Relaxed surfaces of Ga2Be4Ge3SiN10 (C2)

Miller indices refer to the conventional cell with roughly a = 4.2 Å, b = 63.5 Å, c = 4.2 Å, beta = 89.9°. A slab's termination, or an adsorbate's site, needn't be the most stable one. Unless it was free, the lattice is the bulk crystal's, which may come from another functional.

A (110) slab (36 Be, 18 Ga, 27 Ge, 90 N and 9 Si atoms), relaxed in r2SCAN with the first 64 atoms held:
180
Lattice="4.2164 0 0 0.0032 31.9018 0 0 0 26.4569" pbc="T T F"
Be 0.01 6.69 11.05
N 0.939 22.671 11.024
Be 2.118 4.604 11.188
N 3.265 20.486 11.239
Si 0.01 2.585 11.323
N 1 18.387 11.325
Ga 2.118 0.426 11.466
N 3.165 16.3 11.537
Be 0.013 30.095 11.614
N 1.082 14.206 11.653
N 3.192 12.274 11.755
Ge 2.121 28.011 11.753
N 1.034 9.875 11.932
Ge 0.013 25.912 11.892
N 3.246 7.794 12.033
Ga 2.121 23.715 12.038
N 1.075 5.702 12.111
Be 0.013 21.541 12.182
N 3.157 3.611 12.27
Ge 2.121 19.508 12.317
N 1.047 1.682 12.425
Be 0.013 17.427 12.455
Be 2.121 15.334 12.594
N 3.208 31.183 12.566
Si 0.013 13.316 12.728
N 0.995 29.105 12.744
Ga 2.121 11.156 12.872
N 3.161 27.018 12.934
Be 0.013 8.924 13.02
N 1.04 24.943 13.123
Ge 2.121 6.837 13.159
N 3.303 22.814 13.181
Ge 0.013 4.746 13.298
N 0.977 20.621 13.257
Be 2.121 2.729 13.431
N 3.243 18.528 13.449
N 1.077 16.432 13.515
Ga 0.013 0.561 13.575
N 3.16 14.341 13.676
Ge 2.124 30.229 13.724
N 1.05 12.412 13.831
Be 0.016 28.137 13.863
N 3.208 10.011 13.973
Be 2.124 26.057 14.001
N 0.996 7.934 14.148
Si 0.016 23.882 14.145
N 3.167 5.85 14.348
Ga 2.124 21.691 14.291
Be 0.016 19.661 14.426
N 1.085 3.757 14.466
N 3.196 1.824 14.567
Ge 2.124 17.563 14.565
Ge 0.016 15.477 14.704
N 1.041 31.327 14.745
Be 2.124 13.459 14.837
N 3.253 29.245 14.844
N 1.087 27.151 14.932
Ga 0.016 11.291 14.981
N 3.208 25.069 15.019
Ge 2.124 9.057 15.13
N 0.945 22.951 15.242
Be 0.016 6.97 15.268
Be 2.124 4.884 15.407
N 3.271 20.767 15.457
N 3.929 16.493 5.753
N 4.056 16.813 6.799
Ga 2.538 0.571 7.09
Si 0.147 2.37 7.111
N 2.973 20.546 7.137
Be 1.883 4.066 7.338
Ge 2.084 27.638 7.381
N 2.741 12.531 7.579
Ge 0.089 25.71 7.614
N 1.556 13.581 7.663
Ga 2.51 23.756 7.706
Be 3.992 29.604 7.813
N 1.094 5.334 7.899
N 2.575 8.218 7.937
N 1.574 9.036 7.901
Ge 1.978 19.261 7.917
N 3.132 3.305 8.078
N 1.121 1.33 8.216
Be 4.01 21.124 8.198
N 3.136 30.894 8.239
Be 0.214 17.364 8.439
Ga 2.166 10.921 8.469
Si 0.032 13.043 8.465
N 0.935 28.794 8.519
Be 2.031 14.795 8.628
N 3.136 26.742 8.749
Be 0.003 8.682 8.815
Ge 1.991 6.592 8.883
N 3.353 22.561 8.935
N 1.108 24.635 8.883
Ge 4.185 4.497 9.089
N 0.918 20.336 9.098
N 3.286 18.271 9.212
Ga 0.031 0.247 9.326
Be 2.121 2.408 9.269
N 1.143 16.159 9.262
N 3.283 14.149 9.483
Ge 2.054 29.925 9.488
N 0.969 11.995 9.561
N 3.211 9.791 9.736
Be 4.181 27.798 9.65
Be 2.144 25.78 9.765
Si 0.08 23.629 9.906
N 0.886 7.635 9.958
Ga 2.114 21.442 10.037
N 3.132 5.636 10.087
N 1.06 3.48 10.247
Be 0.002 19.41 10.223
N 3.207 1.527 10.333
Ge 2.184 17.34 10.337
Ge 0.058 15.25 10.522
N 1.02 31.045 10.515
Be 2.137 13.14 10.632
N 3.223 28.985 10.605
N 1.077 26.869 10.717
Ga 4.215 10.991 10.777
N 3.23 24.773 10.8
Ge 2.107 8.779 10.886
Si 0.028 2.827 15.538
N 1.041 18.688 15.559
Ga 2.182 0.625 15.724
N 3.178 16.579 15.732
N 1.058 14.456 15.869
Be 4.202 30.38 15.862
N 3.168 12.543 15.958
Ge 2.099 28.335 16.003
Ge 4.189 26.254 16.077
N 1.051 10.177 16.164
N 3.231 8.086 16.26
Ga 2.124 24.067 16.319
N 3.101 3.905 16.428
N 1.062 5.941 16.381
Be 0.023 21.866 16.368
Ge 2.242 19.741 16.549
N 1.093 1.894 16.609
Be 0.079 17.636 16.67
Be 2.11 15.66 16.789
Si 4.156 13.599 16.934
N 0.93 29.449 16.892
N 3.204 31.441 16.927
Ga 2.161 11.446 17.122
N 3.154 27.328 17.146
Be 0.01 9.233 17.224
N 0.914 25.287 17.27
Ge 2.084 7.115 17.386
N 3.465 22.957 17.427
Be 2.166 2.902 17.547
Ge 4.12 4.986 17.549
N 1.096 20.838 17.609
N 1.108 16.706 17.674
N 3.341 18.742 17.658
N 3.102 14.626 17.84
Ga 0.203 0.675 17.942
Be 0.176 28.276 17.889
N 0.975 12.7 18.107
N 3.239 10.332 18.226
Ge 1.907 30.52 18.176
Be 0.336 19.566 18.259
Be 2.067 26.402 18.346
N 0.999 8.277 18.376
Ga 2.007 22.255 18.421
Si 4.204 24.293 18.394
N 3.743 2.537 18.506
N 0.498 3.374 18.512
N 3.195 6.213 18.561
Be 1.807 14.053 18.592
Ge 2.204 17.74 18.918
N 1.17 27.657 18.922
Ge 0.018 15.788 19.007
Be 4.057 7.431 19.063
N 2.686 24.889 19.052
Ga 0.433 11.161 19.211
N 1.558 23.884 19.249
Ge 2.212 9.326 19.573
N 3.981 29.785 21.416
N 3.899 28.934 22.098

A (150) slab (36 Be, 18 Ga, 27 Ge, 90 N and 9 Si atoms), relaxed in r2SCAN with the first 90 atoms held:
180
Lattice="4.2164 0 0 0.0162 33.5405 0 0 0 28.617" pbc="T T F"
Ge 2.128 1.873 11.63
N 3.202 5.469 11.566
Be 2.131 8.642 11.609
N 3.259 11.942 11.624
Ga 2.134 15.407 11.59
N 3.173 18.692 11.568
Ge 2.137 22.033 11.617
Ga 2.141 28.685 11.636
N 3.284 25.359 11.675
N 3.181 32.107 11.672
Si 0.023 6.722 12.247
N 1.088 9.937 12.226
N 1.063 16.864 12.203
N 1.044 3.193 12.342
Be 0.026 13.284 12.295
Ge 0.029 20.049 12.276
N 1.019 23.349 12.286
Be 0.032 26.617 12.323
Be 0.036 33.424 12.29
N 1.06 30.146 12.377
Ga 2.131 4.668 12.929
N 3.17 7.953 12.906
N 3.221 14.576 12.944
Be 2.137 18.131 12.913
Be 2.144 31.445 12.947
N 3.257 1.202 12.961
Ge 2.134 11.299 12.954
N 3.184 21.382 13.017
Ge 2.141 24.683 12.965
N 3.323 28.1 12.97
N 1.059 6.125 13.541
Be 0.023 2.545 13.634
Ge 0.026 9.311 13.615
N 1.009 12.61 13.636
Ga 0.029 16.069 13.598
Be 0.032 22.704 13.622
N 0.997 25.996 13.595
Si 0.036 29.377 13.634
N 1.107 32.738 13.573
N 1.101 19.385 13.656
N 3.212 17.54 14.241
N 3.228 30.745 14.181
Ge 2.131 0.563 14.292
N 3.218 3.837 14.282
Be 2.134 7.392 14.252
Ge 2.137 13.944 14.304
Be 2.141 20.713 14.283
N 3.262 24.02 14.307
Ga 2.144 27.293 14.326
N 3.18 10.643 14.353
Ga 0.026 5.33 14.936
Si 0.032 18.793 14.921
N 1.097 22.007 14.898
N 0.965 28.751 14.93
N 1.005 1.871 14.976
N 1.098 8.647 14.995
Be 0.029 11.959 14.963
N 1.054 15.264 15.015
Be 0.036 25.362 14.967
Ge 0.039 32.106 14.955
Ge 2.134 3.205 15.642
N 3.209 6.802 15.579
Be 2.137 9.975 15.621
N 3.265 13.274 15.637
Ga 2.141 16.739 15.603
N 3.18 20.024 15.58
Ge 2.144 23.366 15.63
Ga 2.147 30.017 15.649
N 3.291 26.691 15.687
N 3.187 33.439 15.685
N 1.095 11.269 16.238
N 1.069 18.196 16.215
Be 0.026 1.215 16.303
Si 0.029 8.055 16.259
Be 0.032 14.616 16.308
Ge 0.036 21.382 16.289
N 1.025 24.681 16.299
Be 0.039 27.949 16.335
N 1.051 4.525 16.354
N 1.066 31.479 16.39
Ga 2.137 6.001 16.941
N 3.177 9.285 16.918
Be 2.144 19.463 16.926
N 3.263 2.534 16.974
Ge 2.141 12.631 16.967
N 3.227 15.908 16.956
N 3.191 22.715 17.029
Ge 2.147 26.015 16.977
N 3.329 29.433 16.982
Be 2.15 32.778 16.959
N 1.578 5.721 7.304
N 2.681 4.743 7.443
N 3.351 10.725 7.676
Be 2.081 7.162 7.919
Si 0.02 5.391 8.148
N 1.248 8.521 8.267
Be 4.098 11.837 8.54
Ga 2.269 3.469 8.796
Ge 2.188 9.984 8.831
N 3.159 26.816 8.821
N 3.217 13.184 8.863
N 3.238 0.028 8.954
N 3.326 6.694 8.95
N 0.737 4.353 9.316
Be 2.307 30.234 9.31
Ge 0.118 8.088 9.609
N 1.037 11.25 9.622
Ga 4.067 14.618 9.628
N 1.254 31.284 9.623
Si 4.067 27.775 9.746
Be 4.012 1.048 9.846
N 1.132 18.164 9.778
Ga 2.354 25.772 10.098
N 3.361 29.369 10.117
Ge 2.161 32.855 10.109
N 3.122 2.493 10.211
Ge 2.146 12.605 10.233
N 3.29 16.165 10.254
Be 2.342 6.283 10.36
N 3.202 9.332 10.357
N 3.004 23.125 10.402
Be 1.966 19.274 10.544
Ga 4.197 3.931 10.933
Si 0.03 17.455 10.874
N 1.028 27.3 10.872
N 0.972 0.546 10.984
N 1.129 7.295 10.999
Be 0.022 10.619 10.963
N 1.065 13.938 10.955
N 1.161 20.64 10.973
Ge 0.095 30.868 10.95
Be 4.067 23.912 11.276
N 1.079 0.506 17.572
Be 0.051 3.887 17.625
N 1.024 7.485 17.592
Ga 0.064 17.348 17.644
Be 0.072 24.019 17.646
N 1.03 27.336 17.618
N 1.04 13.987 17.662
N 1.089 20.724 17.67
Si 4.222 30.761 17.659
Be 1.893 8.876 17.831
Ge 0.181 10.563 17.798
N 3.305 5.188 18.25
Ge 2.109 1.867 18.301
N 3.285 12.02 18.313
N 3.232 18.843 18.287
Be 2.147 22.075 18.271
N 3.311 25.367 18.301
Ga 2.173 28.68 18.314
N 3.192 32.051 18.256
Ge 2.247 15.248 18.448
Be 4.094 13.327 18.533
N 1.13 23.365 18.893
Be 0.041 26.699 18.872
N 0.956 30.076 18.93
N 1.045 3.263 18.963
Si 4.218 20.122 18.96
Ga 0.257 6.425 19.076
N 1.18 16.61 19.076
Ge 0.057 33.456 19.109
N 3.249 1.352 19.618
Ga 1.963 18.21 19.55
N 3.166 21.391 19.569
Ge 2.277 24.603 19.628
N 3.388 27.961 19.667
Ga 1.943 31.52 19.737
Ge 2.316 4.524 19.817
Be 4.07 2.668 19.865
Be 0.247 29.136 20.182
N 1.594 6.128 20.267
N 1.008 19.606 20.261
N 1.224 26.022 20.398
Be 1.908 20.898 20.483
Ge 0.231 22.554 20.46
N 0.899 32.758 20.523
Ge 2.057 27.628 20.892
N 3.375 24.046 21.006
Be 0.164 25.179 21.151
N 1.24 29.037 21.428

A (041) slab (36 Be, 18 Ga, 27 Ge, 90 N and 9 Si atoms), relaxed in r2SCAN with the first 87 atoms held:
180
Lattice="4.2278 0 0 2.101 32.9297 0 0 0 28.2241" pbc="T T F"
Be 2.104 30.288 11.228
N 3.194 9.518 11.309
N 5.323 18.291 11.338
Ge 2.114 6.21 11.392
N 3.177 2.933 11.539
Ge 4.225 14.974 11.533
N 3.227 27.07 11.456
Be 2.107 23.748 11.676
N 1.101 11.648 11.837
N 3.149 20.17 11.8
Ga 4.218 32.384 11.783
Si 4.228 8.312 11.949
N 5.233 29.098 11.987
Be 2.111 16.998 12.069
N 1.003 4.936 12.161
Be 4.221 25.776 12.214
N 3.177 13.685 12.35
Ge 4.231 1.623 12.358
N 5.314 22.498 12.403
Be 2.114 10.444 12.514
N 3.179 30.96 12.516
Be 4.225 18.95 12.586
N 3.279 6.96 12.652
Ge 2.107 27.795 12.749
N 1.121 15.73 12.815
Ge 2.117 3.636 12.891
N 3.169 24.523 12.897
Be 4.228 12.401 13.032
N 3.141 0.352 13.144
N 1.034 9.043 13.102
Ga 2.111 21.045 13.141
N 3.126 17.759 13.344
Si 4.221 29.752 13.267
Be 4.231 5.665 13.429
N 5.216 26.525 13.513
Be 2.114 14.43 13.57
N 1.057 2.356 13.718
N 3.127 11.155 13.698
Ge 4.225 23.214 13.716
Ga 2.107 31.849 13.823
N 5.3 19.621 13.874
Ga 2.117 7.798 13.994
Ge 4.228 16.455 14.106
N 3.21 28.55 14.056
N 3.231 4.404 14.169
Ge 2.111 25.229 14.25
N 1.051 13.178 14.261
Be 2.12 1.078 14.394
Ga 4.231 9.895 14.549
N 3.135 21.942 14.502
N 5.263 30.43 14.518
Si 2.114 18.413 14.625
N 0.955 6.406 14.745
Be 4.225 27.257 14.787
Be 4.234 3.11 14.933
N 3.106 15.186 14.87
Ge 2.117 11.874 15.074
N 5.28 23.946 15.075
N 3.201 32.757 15.122
Ga 4.228 20.51 15.18
Be 2.111 29.209 15.304
N 3.2 8.438 15.385
N 1.102 17.211 15.414
Ge 2.12 5.131 15.468
N 3.233 25.99 15.531
N 3.183 1.853 15.615
Ge 4.231 13.895 15.609
Be 2.114 22.668 15.752
N 1.107 10.568 15.912
N 3.156 19.09 15.875
Ga 4.225 31.305 15.859
Si 4.234 7.232 16.025
Be 2.117 15.918 16.145
N 5.239 28.018 16.062
N 1.009 3.856 16.237
Be 4.228 24.696 16.29
Ge 4.237 0.544 16.434
N 3.183 12.605 16.426
N 5.321 21.418 16.479
Be 2.12 9.365 16.59
N 3.186 29.88 16.592
N 3.286 5.881 16.728
Be 4.231 17.87 16.662
Ge 2.114 26.715 16.824
N 1.128 14.65 16.891
Ge 2.124 2.556 16.967
N 3.175 23.443 16.973
N 0.842 1.901 6.79
Ga 1.973 0.832 7.679
N 3.788 4.613 7.72
Be 2.249 31.194 7.696
N 5.372 30.191 7.989
Ge 4.331 2.778 8.151
N 0.536 5.575 8.192
N 4.858 23.251 8.191
N 3.355 32.069 8.387
Ge 2.28 28.706 8.532
Be 3.996 27.021 8.571
Ge 2.145 4.723 8.765
N 3.197 25.692 8.876
N 3.152 1.499 9.021
Be 4.311 19.857 9.033
Ga 1.939 22.36 9.053
Si 4.329 30.779 9.239
N 3.229 18.822 9.316
Be 4.343 6.43 9.545
Ge 4.183 24.289 9.514
N 5.212 27.636 9.465
N 2.916 11.976 9.59
Ga 0.018 0.069 9.701
N 1.141 3.374 9.652
N 5.433 20.683 9.744
Ga 1.854 9.39 9.897
Be 1.895 15.649 9.901
Ge 4.378 17.37 9.871
N 3.239 29.665 10.008
N 3.158 5.493 10.143
N 1.116 14.315 10.239
Ge 2.069 26.28 10.187
Be 2.135 2.17 10.292
N 3.082 23.019 10.411
Ga 4.192 11.012 10.478
N 5.32 31.565 10.463
N 0.932 7.48 10.641
Si 2.182 19.408 10.574
Be 4.218 28.374 10.727
Be 4.261 4.137 10.832
N 3.1 16.277 10.793
Ge 2.125 12.939 10.944
N 5.257 24.976 10.976
N 1.103 0.909 11.052
Ga 4.208 21.619 11.092
Be 4.253 11.344 17.102
N 1.078 7.938 17.185
Ga 2.109 19.958 17.227
N 5.324 32.23 17.317
N 3.127 16.713 17.421
Si 4.23 28.663 17.404
Be 4.188 4.601 17.483
Be 2.126 13.353 17.637
N 5.222 25.432 17.57
N 3.161 10.068 17.755
Ge 4.282 22.201 17.777
N 1.063 1.264 17.883
N 5.258 18.557 17.938
N 3.255 27.432 18.041
Be 2.098 0.04 18.065
Ga 2.105 6.628 18.119
Ga 2.109 30.238 18.08
Ge 4.216 15.414 18.179
N 3.207 3.293 18.291
N 1.081 12.075 18.373
Ge 2.144 24.231 18.424
Ga 4.293 8.825 18.559
N 3.273 20.839 18.65
Be 4.043 26.095 18.605
N 0.803 5.264 18.738
N 4.812 29.611 18.715
Be 0.249 2.435 18.817
Si 2.085 17.355 18.762
N 3.127 14.082 18.926
Ge 2.22 10.833 19.132
N 5.401 22.797 19.109
Ga 4.083 19.161 19.277
N 1.166 16.064 19.385
Be 2.222 21.722 19.398
N 3.305 7.461 19.454
N 3.292 25.037 19.531
Ge 1.853 3.946 19.688
Ge 4.278 12.891 19.788
Be 1.95 14.747 19.952
N 2.789 18.211 20.046
Si 4.164 6.09 20.088
N 1.237 9.381 20.058
Be 2.004 7.906 20.391
N 3.358 11.4 20.46
N 2.609 5.352 20.744
Be 4.425 10.339 20.746
N 1.465 6.423 20.934
N 1.204 13.692 20.897
